Relaxed structures from a DFT study of Mn on Al's site in InAl7N8 (Cm)

They can include metastable forms and reference structures, such as a clean host or a free molecule. Learned potentials proposed many of the starting structures, and made any amorphous part.

A periodic cell (Al27In4MnN32, charge +3, atomic moments summing to 1.1 μB), relaxed in r2SCAN:
64
Lattice="-5.0701 6.3149 5.4776 5.0701 6.3149 -5.4776 -5.1002 6.3149 -5.4806" pbc="T T T"
Al -0.031 11.039 -8.199
Al -2.597 9.453 -7.369
N -0.729 9.467 -7.437
Al -2.52 12.623 -7.303
N -0.587 12.636 -7.302
Al -2.62 15.792 -7.302
In 0.01 9.512 -5.51
N 2.098 9.468 -5.456
In -5.08 12.625 -5.477
N -2.971 12.611 -5.473
N -3.157 15.804 -5.45
N 1.899 6.319 -5.444
N -2.95 6.405 -5.396
N -3.115 9.388 -5.398
Al -5.107 15.786 -5.433
N -0.801 7.793 -4.459
Mn -2.564 7.901 -4.517
Al 2.516 7.891 -4.51
N -5.778 7.992 -4.474
N -5.751 10.933 -4.471
Al -2.514 11.094 -4.476
N -0.65 11.164 -4.452
Al -2.549 14.203 -4.523
N -5.749 14.318 -4.472
N -5.742 17.258 -4.465
N -3.163 7.911 -2.818
N -3.188 4.705 -2.702
N 1.905 4.742 -2.705
Al -0.004 4.756 -2.702
Al -5.168 7.9 -2.741
N 1.874 7.877 -2.713
Al -5.103 11.023 -2.731
N -3.188 11.043 -2.708
Al 0.007 11.075 -2.708
Al -5.09 14.228 -2.737
N -3.182 14.224 -2.715
Al -0.022 7.884 -2.65
N -0.716 6.314 -1.955
N -5.792 9.463 -1.963
N -0.706 12.631 -1.957
Al -7.567 12.656 -1.888
Al -2.503 3.138 -1.819
N -0.574 3.157 -1.809
Al -2.578 6.248 -1.803
Al -2.463 9.541 -1.811
N -0.572 9.483 -1.809
N -5.673 12.632 -1.818
Al -2.606 12.645 -1.825
Al -0.112 3.143 0.035
Al -5.097 6.329 0.024
N -3.15 6.324 0.012
In -5.079 9.462 -0.013
N -2.967 9.478 -0.007
Al -5.082 12.587 -0.017
In -0.048 12.626 -0.006
Al -2.523 7.895 0.937
Al -2.535 4.746 0.962
N -5.742 7.787 1.015
Al -7.612 11.005 1.006
Al -2.533 11.049 0.96
N -5.743 11.183 1.019
N -3.155 4.771 2.785
Al -5.084 7.879 2.754
N -3.172 7.877 2.752

A periodic cell (Al27In4MnN32, charge +4), relaxed in r2SCAN:
64
Lattice="-5.0701 6.3149 5.4776 5.0701 6.3149 -5.4776 -5.1002 6.3149 -5.4806" pbc="T T T"
Al -0.01 10.969 -8.243
N -0.739 9.485 -7.419
N -0.572 12.755 -7.374
Al -2.627 9.476 -7.32
Al -2.609 12.64 -7.319
Al -2.719 15.777 -7.301
N -2.994 6.318 -5.466
N 2.151 9.446 -5.455
Al -5.079 9.535 -5.489
N -3.173 9.482 -5.454
In 0.02 9.466 -5.481
In -5.088 12.631 -5.483
N -2.961 12.629 -5.491
N -3.155 15.793 -5.46
Al -0.039 6.32 -5.437
N 1.929 6.321 -5.446
Al -5.114 15.776 -5.448
Al -2.537 7.905 -4.622
N -0.692 7.788 -4.456
Al 2.446 7.877 -4.505
Al -2.53 11.057 -4.535
N -0.655 11.159 -4.48
Al -2.562 14.211 -4.522
N -5.743 14.316 -4.463
N -5.773 17.258 -4.472
N -5.757 10.913 -4.443
N -5.69 7.997 -4.323
N -3.198 4.713 -2.712
Al -0.032 4.759 -2.726
N 1.89 4.764 -2.712
Mn -5.098 7.901 -2.72
N -3.355 7.929 -2.723
Al -0.047 7.883 -2.72
N 1.871 7.88 -2.712
N -3.177 11.044 -2.721
Al -5.059 11.097 -2.744
Al -0.015 11.075 -2.733
Al -5.105 14.227 -2.714
N -3.198 14.23 -2.719
N -0.751 6.326 -1.957
N -5.739 9.348 -2.027
N -0.724 12.649 -1.967
Al -2.499 3.134 -1.825
N -0.579 3.159 -1.808
Al -2.605 6.23 -1.774
N -0.585 9.479 -1.819
Al -2.471 9.57 -1.782
Al -7.591 12.634 -1.835
N -5.669 12.616 -1.799
Al -2.612 12.659 -1.826
N -3.156 6.307 0.036
In -5.055 9.476 0.038
N -2.961 9.467 0.005
In 0.02 12.581 -0.045
Al -5.071 6.332 0.115
Al -2.538 4.718 0.973
N -5.751 7.796 1.013
Al -2.521 7.892 0.965
Al -7.62 11.053 0.952
Al -2.552 11.059 0.963
N -5.746 11.162 0.998
N -3.158 4.744 2.777
Al -5.073 7.893 2.758
N -3.164 7.877 2.762

A periodic cell (Al27In4MnN32, charge +2, atomic moments summing to 1.9 μB), relaxed in r2SCAN:
64
Lattice="-5.0701 6.3149 5.4776 5.0701 6.3149 -5.4776 -5.1002 6.3149 -5.4806" pbc="T T T"
Al -0.012 10.997 -8.236
N -0.733 9.485 -7.43
Al -2.623 9.476 -7.312
Al -2.577 12.636 -7.311
N -0.585 12.689 -7.33
Al -2.689 15.776 -7.306
N -2.986 6.315 -5.473
Al -5.09 9.523 -5.457
N -3.169 9.478 -5.453
In 0.01 9.472 -5.481
N 2.132 9.458 -5.457
N -2.97 12.633 -5.482
N -3.163 15.787 -5.46
Al -0.039 6.315 -5.44
N 1.922 6.322 -5.442
Al -5.126 15.78 -5.446
Al -2.551 7.898 -4.579
N -0.688 7.788 -4.464
Al 2.478 7.886 -4.505
N -5.75 10.947 -4.466
Al -2.538 11.059 -4.532
N -0.661 11.166 -4.475
Al -2.553 14.21 -4.518
N -5.75 14.318 -4.465
N -5.759 17.259 -4.475
N -5.728 8.004 -4.388
Al -5.071 11.075 -2.755
N -3.189 4.709 -2.715
Al -0.027 4.755 -2.722
N 1.895 4.761 -2.713
Mn -5.115 7.91 -2.718
N -3.27 7.913 -2.72
Al -0.042 7.877 -2.724
N 1.873 7.875 -2.71
N -3.179 11.043 -2.718
Al -0.02 11.071 -2.726
Al -5.101 14.228 -2.723
N -3.191 14.229 -2.713
N -0.748 6.32 -1.966
N -5.778 9.412 -1.996
N -0.719 12.64 -1.954
Al -2.498 3.144 -1.822
N -0.576 3.155 -1.8
Al -2.619 6.267 -1.8
Al -2.5 9.524 -1.802
N -0.595 9.471 -1.822
Al -7.586 12.63 -1.832
N -5.665 12.616 -1.812
Al -2.609 12.646 -1.823
N -3.157 6.313 0.033
In 0.01 6.325 -0.014
In -5.06 9.47 0.027
N -2.966 9.473 0.008
In 0.02 12.6 -0.022
Al -5.083 6.332 0.086
Al -7.619 11.049 0.948
Al -2.528 4.732 0.962
N -5.743 7.794 1.019
Al -2.525 7.895 0.963
Al -2.537 11.054 0.958
N -5.742 11.157 1.003
N -3.165 4.745 2.771
Al -5.079 7.883 2.762
N -3.167 7.876 2.767

A periodic cell (Al27In4MnN32, atomic moments summing to 3.7 μB), relaxed in r2SCAN:
64
Lattice="-5.0701 6.3149 5.4776 5.0701 6.3149 -5.4776 -5.1002 6.3149 -5.4806" pbc="T T T"
Al -0.033 11.012 -8.189
N -0.738 9.45 -7.438
Al -2.622 9.47 -7.31
Al -2.522 12.615 -7.293
Al -2.677 15.791 -7.309
N -0.625 12.532 -7.232
In -5.089 6.331 -5.463
N -2.979 6.321 -5.469
Al -5.11 9.51 -5.459
N -3.165 9.475 -5.453
In -0.013 9.488 -5.487
N 2.094 9.483 -5.471
N -2.988 12.631 -5.46
Al -0.031 6.312 -5.449
N 1.918 6.315 -5.448
Al -0.037 12.61 -5.426
Al -5.12 15.795 -5.431
N -3.171 15.789 -5.445
N -0.646 7.783 -4.481
Al -2.522 7.898 -4.527
Al 2.495 7.906 -4.516
N -5.794 8.055 -4.5
N -5.755 10.964 -4.481
Al -2.55 11.055 -4.519
Al -2.549 14.206 -4.521
N -5.758 14.325 -4.467
N -5.755 17.266 -4.459
N -0.677 11.154 -4.437
N -3.185 4.713 -2.716
Al -0.017 4.746 -2.734
N 1.892 4.745 -2.718
Mn -5.12 7.927 -2.723
N -3.076 7.908 -2.715
Al -0.034 7.87 -2.725
N 1.884 7.867 -2.705
N -3.188 11.033 -2.708
Al -5.099 11.06 -2.749
Al -0.02 11.075 -2.707
Al -5.102 14.22 -2.726
N -3.187 14.224 -2.712
N -0.712 6.299 -1.968
N -5.865 9.529 -1.983
N -0.718 12.641 -1.94
Al -2.505 3.157 -1.823
N -0.583 3.157 -1.822
Al -2.599 6.307 -1.826
Al -2.479 9.476 -1.825
N -0.56 9.478 -1.802
Al -7.592 12.632 -1.827
N -5.67 12.63 -1.819
Al -2.607 12.633 -1.82
N -3.154 6.316 0.029
In 0.009 6.334 -0.019
In -5.077 9.459 -0.032
N -2.967 9.474 0.003
Al -2.534 4.743 0.954
N -5.738 7.782 1.01
Al -2.536 7.894 0.953
Al -7.618 11.054 0.954
N -5.736 11.149 0.993
Al -2.536 11.051 0.957
N -3.183 4.766 2.762
Al -5.088 7.879 2.755
N -3.176 7.875 2.763

A periodic cell (Al27In4MnN32, charge -2, atomic moments summing to 3.9 μB), relaxed in r2SCAN:
64
Lattice="-5.0701 6.3149 5.4776 5.0701 6.3149 -5.4776 -5.1002 6.3149 -5.4806" pbc="T T T"
Al -0.033 11.007 -8.195
N -0.742 9.442 -7.447
Al -2.624 9.473 -7.313
Al -2.524 12.612 -7.296
Al -2.701 15.818 -7.307
N -0.674 12.43 -7.22
N -3.155 9.479 -5.459
In -0.018 9.509 -5.491
N 2.085 9.491 -5.466
N -3.008 12.64 -5.458
In -5.07 6.347 -5.429
N 1.913 6.314 -5.445
Al -5.121 9.475 -5.433
N -3.212 15.782 -5.436
N -0.629 7.776 -4.51
Al -2.508 7.891 -4.538
Al 2.544 7.908 -4.513
N -5.79 8.033 -4.54
N -5.746 10.971 -4.498
Al -2.548 11.065 -4.522
N -0.678 11.186 -4.457
Al -2.576 14.213 -4.506
N -5.754 14.314 -4.467
N -5.744 17.268 -4.457
Al -0.018 4.723 -2.766
N -3.175 4.71 -2.722
N 1.884 4.741 -2.718
N -2.973 7.911 -2.743
Al -0.042 7.869 -2.745
N 1.872 7.869 -2.706
N -3.193 11.04 -2.707
Al -5.122 11.072 -2.744
Al -0.042 11.094 -2.721
Al -5.106 14.222 -2.727
N -3.202 14.229 -2.689
Mn -5.056 7.935 -2.503
N -0.701 6.284 -1.994
N -5.988 9.697 -1.982
N -0.724 12.624 -1.913
Al -2.5 3.161 -1.812
N -0.584 3.167 -1.813
Al -2.593 6.321 -1.839
Al -2.487 9.462 -1.819
N -0.552 9.483 -1.819
Al -7.591 12.627 -1.835
Al -2.605 12.632 -1.807
N -5.672 12.663 -1.831
In -5.034 9.312 -0.143
N -3.126 6.309 0.032
In -0.002 6.331 -0.042
Al -5.108 6.381 0.01
N -2.877 9.504 0.031
Al -0.049 9.484 0.045
N -8.023 12.62 -0.001
Al -5.101 12.594 0.017
Al -2.534 7.902 0.949
Al -7.585 11.026 0.934
Al -2.529 4.74 0.963
N -5.703 11.087 0.959
Al -2.525 11.066 0.966
N -5.805 7.766 1.102
N -3.227 4.795 2.745
Al -5.107 7.873 2.788
N -3.185 7.879 2.765

A periodic cell (Al27In4MnN32, charge -1, atomic moments summing to 4.5 μB), relaxed in r2SCAN:
64
Lattice="-5.0701 6.3149 5.4776 5.0701 6.3149 -5.4776 -5.1002 6.3149 -5.4806" pbc="T T T"
Al -0.041 11.018 -8.19
N -0.742 9.445 -7.449
Al -2.624 9.472 -7.312
Al -2.518 12.616 -7.291
Al -2.651 15.804 -7.297
N -0.651 12.469 -7.199
In -5.086 6.329 -5.471
N -2.97 6.318 -5.474
Al -0.036 6.311 -5.452
N 1.905 6.307 -5.455
N -3.165 9.476 -5.458
In -0.019 9.491 -5.497
N 2.082 9.492 -5.478
N -2.996 12.633 -5.453
Al -0.046 12.606 -5.43
Al -5.123 15.794 -5.431
N -3.184 15.789 -5.432
N -5.815 8.026 -4.596
N -0.638 7.787 -4.486
Al -2.519 7.897 -4.524
Al 2.519 7.903 -4.532
N -5.756 10.953 -4.476
Al -2.555 11.052 -4.516
Al -2.549 14.209 -4.521
N -5.761 14.32 -4.468
N -5.759 17.26 -4.462
N -0.683 11.147 -4.434
N -3.187 4.719 -2.716
N 1.89 4.745 -2.72
Al -0.015 4.752 -2.735
Mn -5.083 7.893 -2.697
N -3.002 7.919 -2.716
Al -0.03 7.875 -2.725
N 1.891 7.875 -2.707
N -3.192 11.036 -2.707
Al -5.114 11.051 -2.725
Al -0.021 11.075 -2.709
Al -5.102 14.222 -2.729
N -3.186 14.228 -2.711
N -0.698 6.301 -1.959
N -0.723 12.63 -1.957
N -5.885 9.61 -1.912
Al -2.503 3.164 -1.824
N -0.585 3.167 -1.839
Al -2.59 6.319 -1.83
Al -2.476 9.475 -1.824
N -0.554 9.484 -1.798
Al -7.589 12.632 -1.83
Al -2.607 12.63 -1.821
N -5.67 12.653 -1.825
Al -0.025 3.167 0.021
N -3.154 6.317 0.029
In 0.006 6.322 -0.01
In -5.077 9.464 -0.03
N -2.961 9.476 0.008
Al -2.536 4.739 0.956
N -5.741 7.78 1.013
Al -2.539 7.896 0.951
Al -7.612 11.054 0.954
Al -2.537 11.054 0.955
N -5.737 11.162 1.008
N -3.191 4.773 2.757
Al -5.096 7.876 2.756
N -3.181 7.877 2.761

A periodic cell (Al27In4MnN32, charge +1, atomic moments summing to 2.8 μB), relaxed in r2SCAN:
64
Lattice="-5.0701 6.3149 5.4776 5.0701 6.3149 -5.4776 -5.1002 6.3149 -5.4806" pbc="T T T"
Al -0.018 10.991 -8.209
N -0.738 9.459 -7.432
Al -2.624 9.47 -7.308
Al -2.536 12.62 -7.302
N -0.57 12.581 -7.263
Al -2.664 15.787 -7.314
In -5.09 6.321 -5.471
N -2.988 6.315 -5.471
Al -5.105 9.525 -5.46
In -0.007 9.477 -5.482
N 2.11 9.474 -5.466
N -2.972 12.631 -5.475
N -3.162 15.788 -5.461
Al -0.037 6.318 -5.443
N 1.923 6.327 -5.443
N -3.17 9.479 -5.449
Al -0.018 12.62 -5.401
Al -5.123 15.79 -5.443
Al -2.553 7.895 -4.555
N -0.682 7.786 -4.463
Al 2.502 7.905 -4.513
N -5.75 10.971 -4.482
Al -2.541 11.056 -4.525
Al -2.546 14.209 -4.523
N -5.753 14.325 -4.469
N -5.757 17.262 -4.466
N -5.751 8.058 -4.447
N -0.667 11.155 -4.448
Al -5.087 11.078 -2.758
N -3.185 4.701 -2.717
Al -0.024 4.753 -2.732
N 1.895 4.755 -2.711
Mn -5.13 7.892 -2.704
N -3.222 7.891 -2.706
Al -0.028 7.872 -2.724
N 1.893 7.87 -2.708
N -3.184 11.039 -2.714
Al -0.02 11.073 -2.71
Al -5.102 14.223 -2.727
N -3.188 14.224 -2.716
N -0.74 6.315 -1.973
N -5.807 9.49 -2.014
N -0.717 12.641 -1.941
Al -2.5 3.147 -1.825
N -0.579 3.16 -1.815
Al -2.621 6.276 -1.809
Al -2.504 9.5 -1.809
N -0.59 9.468 -1.816
Al -7.591 12.633 -1.829
N -5.668 12.628 -1.814
Al -2.607 12.64 -1.822
N -3.152 6.311 0.036
In 0.014 6.34 -0.027
In -5.077 9.464 -0.015
N -2.972 9.475 0.008
Al -7.618 11.05 0.95
Al -2.528 4.74 0.959
N -5.736 7.786 1.013
Al -2.531 7.895 0.958
Al -2.538 11.055 0.958
N -5.738 11.153 0.993
N -3.173 4.753 2.768
Al -5.083 7.883 2.759
N -3.172 7.877 2.764

A periodic cell (Al27In4MnN32, charge +3, atomic moments summing to 1.1 μB), relaxed in r2SCAN:
64
Lattice="-5.0701 6.3149 5.4776 5.0701 6.3149 -5.4776 -5.1002 6.3149 -5.4806" pbc="T T T"
Al -0.011 10.988 -8.248
N -0.732 9.487 -7.432
N -0.567 12.717 -7.35
Al -2.621 9.478 -7.32
Al -2.591 12.64 -7.318
Al -2.707 15.774 -7.308
N -2.993 6.316 -5.48
Al -5.077 9.523 -5.48
N -3.166 9.48 -5.46
In 0.011 9.47 -5.486
N 2.135 9.453 -5.461
N -2.966 12.631 -5.49
Al -5.121 15.776 -5.457
N -3.162 15.789 -5.465
Al -0.04 6.316 -5.45
N 1.921 6.322 -5.449
Al -2.549 7.897 -4.606
N -0.693 7.786 -4.468
Al 2.458 7.879 -4.508
N -5.751 10.929 -4.458
Al -2.531 11.056 -4.538
N -0.655 11.167 -4.483
Al -2.552 14.213 -4.524
N -5.748 14.313 -4.469
N -5.765 17.256 -4.481
N -5.72 8.011 -4.362
N -3.192 4.71 -2.723
Al -0.025 4.754 -2.732
N 1.896 4.766 -2.717
Mn -5.1 7.908 -2.723
N -3.306 7.924 -2.73
Al -0.048 7.881 -2.73
N 1.867 7.876 -2.715
N -3.176 11.046 -2.724
Al -5.06 11.087 -2.749
Al -0.022 11.074 -2.731
Al -5.1 14.23 -2.723
N -3.192 14.231 -2.722
N -0.751 6.32 -1.968
N -5.767 9.389 -2.023
N -0.721 12.649 -1.96
Al -2.497 3.138 -1.827
N -0.576 3.159 -1.808
Al -2.613 6.243 -1.792
Al -2.493 9.546 -1.794
N -0.598 9.473 -1.828
Al -7.59 12.631 -1.841
N -5.669 12.617 -1.817
Al -2.61 12.655 -1.828
N -3.152 6.311 0.029
In 0.016 6.324 -0.021
In -5.058 9.471 0.031
N -2.968 9.475 0.005
In 0.02 12.589 -0.039
Al -5.076 6.338 0.092
Al -7.619 11.051 0.94
Al -2.537 4.722 0.966
N -5.743 7.795 1.014
Al -2.526 7.898 0.961
Al -2.543 11.059 0.954
N -5.744 11.159 0.992
N -3.166 4.743 2.768
Al -5.074 7.887 2.759
N -3.164 7.879 2.761

A periodic cell (Al55In8MnN64, charge +2, atomic moments summing to 1.9 μB), relaxed in r2SCAN:
128
Lattice="-10.1702 -6.3149 -0.003 10.1702 -6.3149 0.003 0.0301 -6.3149 10.9582" pbc="T T T"
N -2.961 -9.467 0.005
Al -0.105 -9.48 0.035
Al -5.11 -6.352 0.005
N -3.183 -6.304 0.031
N 2.122 -6.328 0.009
Al 5.068 -6.308 0.036
N 7.019 -6.321 0.029
N -2.973 -3.168 0.013
Al -0.021 -3.164 0.034
N 1.932 -3.142 0.03
N 1.947 -9.534 0.059
N -8.044 -6.244 0.05
Al -2.564 -11.052 0.958
Mn 2.52 -11.043 0.954
N -0.675 -10.948 1.012
N -0.655 -8.003 1.015
Al -7.613 -7.928 0.995
Al -2.542 -7.891 0.959
Al 2.575 -7.854 0.996
Al 7.632 -7.898 0.965
N -5.75 -7.776 1.015
N 4.437 -7.786 1.022
N -5.858 -4.844 1.016
N 4.43 -4.847 1.019
Al -2.527 -4.738 0.957
Al 2.552 -4.739 0.959
N -0.655 -4.627 1.016
N -0.651 -1.698 1.016
Al -0.065 -11.039 2.75
N 1.931 -11.042 2.694
N -3.204 -4.753 2.748
N -3.172 -11.069 2.767
Al 5.069 -11.061 2.812
N -8.265 -7.921 2.769
Al -5.083 -7.882 2.761
N -3.174 -7.876 2.762
Al -0.011 -7.906 2.76
N 1.909 -7.907 2.768
Al 5.095 -7.863 2.766
N 7.001 -7.876 2.768
Al 5.081 -4.754 2.764
Al -0.006 -4.721 2.759
N 1.911 -4.719 2.761
Al -0.013 -1.608 2.764
N -0.7 -9.474 3.52
N -5.793 -6.317 3.522
N 4.376 -6.314 3.527
N -0.715 -3.164 3.522
Al 2.507 -12.684 3.672
Al -2.496 -12.63 3.66
N -0.562 -12.628 3.66
Al -7.576 -9.488 3.664
N -5.657 -9.471 3.662
Al -2.6 -9.472 3.657
N 4.516 -9.463 3.667
Al 7.57 -9.472 3.659
Al 2.62 -9.418 3.672
Al -2.495 -6.316 3.655
N -0.575 -6.316 3.662
Al 2.489 -6.303 3.664
In -5.057 -12.631 5.478
N -2.947 -12.631 5.487
Al -0.013 -12.631 5.52
N 1.943 -12.624 5.498
N -8.041 -9.47 5.487
Al -5.088 -9.474 5.514
N -3.137 -9.472 5.506
In 0.014 -9.472 5.483
N 2.129 -9.481 5.476
Al 5.085 -9.471 5.531
N 7.028 -9.472 5.508
In -5.058 -6.317 5.487
N -2.951 -6.315 5.482
Al -0.012 -6.314 5.515
N 1.943 -6.319 5.509
In 0.017 -3.161 5.475
Al -2.519 -14.207 6.435
Al 2.565 -14.212 6.436
Al -7.607 -11.051 6.417
Al -2.519 -11.052 6.434
Al 2.569 -11.051 6.44
Al 7.648 -11.052 6.436
Al -2.519 -7.893 6.434
Al 2.56 -7.895 6.436
N -0.639 -14.099 6.494
N -0.641 -11.166 6.496
N -5.73 -10.94 6.491
N 4.444 -10.938 6.496
N -5.731 -8.01 6.493
N 4.435 -8.005 6.496
N -0.641 -7.78 6.495
N -0.645 -4.848 6.492
N -3.165 -14.223 8.244
Al 0.002 -14.19 8.236
N -8.249 -11.068 8.235
Al 0.005 -11.07 8.238
N 1.923 -11.07 8.247
Al -5.066 -11.033 8.223
N -3.162 -11.034 8.243
Al 5.094 -11.036 8.238
N 7.009 -11.034 8.246
Al -5.071 -7.906 8.228
N -3.16 -7.915 8.244
Al 0.004 -7.879 8.234
Al 5.094 -7.919 8.231
Al 0.002 -4.754 8.226
N 1.922 -14.196 8.257
N 1.924 -7.869 8.263
N -0.695 -12.632 9.005
N -5.775 -9.478 9.002
N 4.396 -9.473 9.005
N -0.687 -6.314 8.998
Al -2.485 -15.787 9.125
N -0.552 -15.791 9.147
Al 2.523 -15.799 9.079
Al -7.548 -12.613 9.08
N -5.65 -12.627 9.143
Al -2.581 -12.627 9.128
Al 2.619 -12.628 9.133
N 4.536 -12.635 9.149
Al 7.582 -12.631 9.129
Al -2.471 -9.476 9.127
N -0.553 -9.471 9.149
Al 2.511 -9.477 9.133
In 5.134 -15.762 10.941
In 0.038 -12.626 10.953
In 10.153 -12.636 10.956
In 5.125 -9.476 10.955

A periodic cell (Al55In8MnN64, atomic moments summing to 3.7 μB), relaxed in r2SCAN:
128
Lattice="-10.1702 -6.3149 -0.003 10.1702 -6.3149 0.003 0.0301 -6.3149 10.9582" pbc="T T T"
N -2.957 -9.478 0.006
Al -0.032 -9.45 0.028
Al -5.101 -6.357 0.018
In -10.138 -6.306 -0.002
N -3.159 -6.32 0.023
In 0.008 -6.314 0.002
N 2.118 -6.298 0.008
Al 5.061 -6.324 0.041
N 7.017 -6.316 0.032
In -5.107 -3.176 0.007
N -2.989 -3.164 0.012
Al -0.018 -3.158 0.037
N 1.931 -3.163 0.028
Al -2.524 -11.054 0.958
Mn 2.536 -11.076 0.962
N -0.636 -10.932 1.021
N -0.674 -7.997 1.023
Al -7.602 -7.916 0.956
Al -2.543 -7.897 0.96
Al 2.533 -7.882 0.953
Al 7.632 -7.896 0.958
N -5.729 -7.805 1.016
N 4.419 -7.79 1.019
N -5.728 -4.91 1.03
N 4.428 -4.858 1.021
Al -2.541 -4.739 0.956
Al 2.55 -4.736 0.959
N -0.664 -4.62 1.015
N -0.653 -1.684 1.008
N -3.173 -11.068 2.763
Al 5.072 -11.082 2.79
Al -0.004 -11.02 2.776
N -8.258 -7.906 2.758
Al -5.09 -7.881 2.762
N -3.181 -7.876 2.768
Al -0.013 -7.906 2.76
N 1.902 -7.903 2.769
Al 5.076 -7.877 2.759
N 6.994 -7.874 2.766
Al 10.165 -7.908 2.758
N -3.185 -4.756 2.763
Al 5.081 -4.757 2.76
Al -0.009 -4.715 2.756
N 1.908 -4.714 2.765
N 1.9 -11.012 2.875
N -0.716 -9.463 3.531
N -5.793 -6.328 3.537
N 4.378 -6.316 3.526
N -0.71 -3.154 3.522
Al -2.488 -12.629 3.654
N -0.568 -12.629 3.664
Al 2.49 -12.628 3.672
Al -7.575 -9.47 3.652
N -5.654 -9.477 3.666
Al -2.599 -9.47 3.656
Al 2.594 -9.453 3.677
N 4.517 -9.473 3.67
Al 7.572 -9.471 3.654
Al -2.494 -6.317 3.657
N -0.574 -6.308 3.667
Al 2.487 -6.311 3.653
In -5.06 -12.629 5.476
N -2.95 -12.629 5.485
Al -0.003 -12.629 5.518
N 1.947 -12.635 5.519
In -10.148 -9.472 5.473
N -8.036 -9.47 5.479
Al -5.091 -9.475 5.517
N -3.142 -9.473 5.507
In 0.028 -9.469 5.48
N 2.137 -9.46 5.505
Al 5.08 -9.473 5.521
N 7.031 -9.474 5.507
In -5.062 -6.322 5.49
N -2.952 -6.317 5.488
Al -0.008 -6.312 5.517
N 1.946 -6.31 5.505
Al -2.519 -14.207 6.432
Al 2.564 -14.209 6.437
Al -2.517 -11.051 6.434
Al 7.649 -11.054 6.438
Al -7.606 -11.044 6.428
Al 2.563 -11.047 6.439
Al -2.52 -7.894 6.438
Al 2.568 -7.889 6.436
N -0.644 -14.095 6.49
N -0.639 -11.162 6.494
N -5.728 -10.94 6.493
N 4.443 -10.939 6.497
N -5.728 -8.014 6.499
N 4.446 -8.006 6.494
N -0.644 -7.778 6.497
N -0.644 -4.848 6.494
N -3.158 -14.23 8.24
Al 0.009 -14.189 8.232
N 1.923 -14.182 8.231
Al 5.091 -14.231 8.244
N -8.245 -11.066 8.233
Al 0.008 -11.068 8.238
N 1.923 -11.065 8.247
Al 10.179 -11.067 8.238
Al -5.073 -11.034 8.232
N -3.159 -11.035 8.242
Al 5.092 -11.039 8.238
N 7.008 -11.037 8.246
N -3.162 -7.913 8.248
Al 0.01 -7.875 8.237
N 1.925 -7.88 8.233
Al 5.101 -7.918 8.231
N -0.692 -12.63 9.004
N -5.781 -9.48 9.007
N 4.397 -9.474 9.005
N -0.685 -6.313 9.011
Al -2.475 -15.79 9.129
N -0.564 -15.787 9.133
Al 2.492 -15.775 9.127
Al -7.545 -12.635 9.089
N -5.628 -12.636 9.13
Al -2.579 -12.633 9.129
Al 2.605 -12.629 9.135
N 4.529 -12.634 9.149
Al 7.593 -12.631 9.138
Al -2.48 -9.475 9.136
N -0.558 -9.47 9.148
Al 2.507 -9.471 9.133
N 1.907 -15.694 10.933
N -7.982 -12.695 10.902
In 5.133 -9.494 10.955
